Relaxed structures from a DFT study of the reaction O-AlMe2* + H2O → O-AlMe(OH)* + CH4 (co-reactant's ligand exchange; following O-H* + AlMe3 → O-AlMe2* + CH4; the grafted Al is bonded to one O and one OH of the surface) on amorphous InGaZnO4 with 6.9 OH per nm²

They can include metastable forms and reference structures, such as a clean host or a free molecule. Learned potentials proposed many of the starting structures, and made any amorphous part.

A slab (AlCGa12H17In12O56Zn12), relaxed in r2SCAN+rVV10 with the first 49 atoms held:
111
Lattice="10.829 0 0 0.3179 10.7511 0 0 0 27.5" pbc="T T F"
H 6.159 1.301 6.038
H 9.985 6.903 6
O 6.706 1.677 6.732
H 1.831 8.44 6.737
O 10.09 6.826 6.95
O 8.868 9.608 7.05
H 6.772 5.285 7.134
O 2.513 8.651 7.381
H 3.297 10.146 7.561
Zn 3.717 7.121 7.902
Zn 6.086 3.032 8.03
O 6.423 4.947 7.963
O 2.601 5.678 8.016
In 7.698 0.346 8.124
Zn 0.766 6.134 8.088
Ga 9.493 8.29 8.071
O 3.888 10.652 8.162
O 5.386 7.717 8.442
O 4.489 2.702 9.114
O 0.259 7.92 9.051
O 1.716 3.176 9.243
Zn 1.709 9.127 9.236
Ga 4.83 9.322 9.173
O 7.258 2.042 9.269
In 2.622 1.39 9.402
H 9.552 5.044 9.396
O 10.501 5.272 9.447
O 6.345 10.305 9.376
O 8.415 7.617 9.45
In 3.377 4.463 9.578
In 6.727 6.307 9.645
O 9.246 10.389 9.787
O 0.994 0.127 9.881
O 3.435 8.629 10.243
In 5.629 1.426 10.6
O 8.09 4.944 10.619
O 4.987 5.459 10.582
Ga 10.218 0.599 10.681
O 9.913 2.411 10.734
Zn 8.079 2.971 10.749
In 10.23 7.105 10.838
In 7.68 9.351 10.783
In 0.573 3.853 10.89
O 3.678 0.929 11.12
O 2.184 5.177 11.183
Zn 4.381 7.154 11.381
O 6.287 7.765 11.385
O 6.467 2.804 11.964
Zn 2.419 8.977 11.968
O 0.577 8.484 11.885
O 6.551 0.061 11.958
O 1.502 2.347 12.124
Zn 5.735 4.608 12.212
O 10.407 5.516 12.22
O 8.79 8.329 12.402
O 9.992 0.347 12.525
Ga 8.69 4.947 12.456
Ga 2.859 1.191 12.829
O 3.288 7.355 12.895
Ga 7.165 7.543 13.115
Ga 10.301 9.346 13.079
O 8.87 3.266 13.236
In 2.243 5.506 13.25
O 7.193 5.704 13.21
O 3.06 10.119 13.329
In 10.77 2.176 13.526
O 4.266 4.759 13.527
In 6.489 1.192 13.602
O 4.439 1.755 13.726
Zn 4.121 8.625 14.144
O 6.017 8.486 14.223
O 1.65 1.359 14.484
O 1.104 4.049 14.546
Ga 4.655 3.374 14.552
O 1.255 6.614 14.821
O 10.89 9.616 14.817
O 7.834 10.728 14.949
Ga 8.387 3.258 15.051
O 6.523 2.808 15.211
O 8.435 7.792 15.198
Zn 1.99 10.322 15.218
H 1.848 7.255 15.273
O 9.7 2.029 15.449
O 9.147 4.829 15.54
Ga 7.163 9.122 15.528
O 2.921 8.641 15.727
Zn 9.277 0.239 15.768
Ga 0.245 5.257 15.776
In 1.992 2.601 16.101
Zn 10.348 8.294 16.085
O 4.058 3.175 16.273
Ga 8.491 6.336 16.387
H 3.349 8.667 16.589
O 4.897 0.634 16.725
Al 5.529 2.247 16.824
O 10.295 6.607 16.908
O 1.946 0.71 17.049
O 1.055 4.177 17.144
H 5.669 10.616 17.111
O 6.544 9.029 17.243
H 2.884 0.539 17.25
O 9.564 9.753 17.259
O 7.046 6.082 17.393
H 6.611 6.937 17.529
H 7.296 9.244 17.811
H 10.081 10.012 18.027
H 0.758 4.231 18.056
H 7.616 2.233 18.279
C 6.662 2.774 18.309
H 6.884 3.843 18.293
H 6.208 2.542 19.276
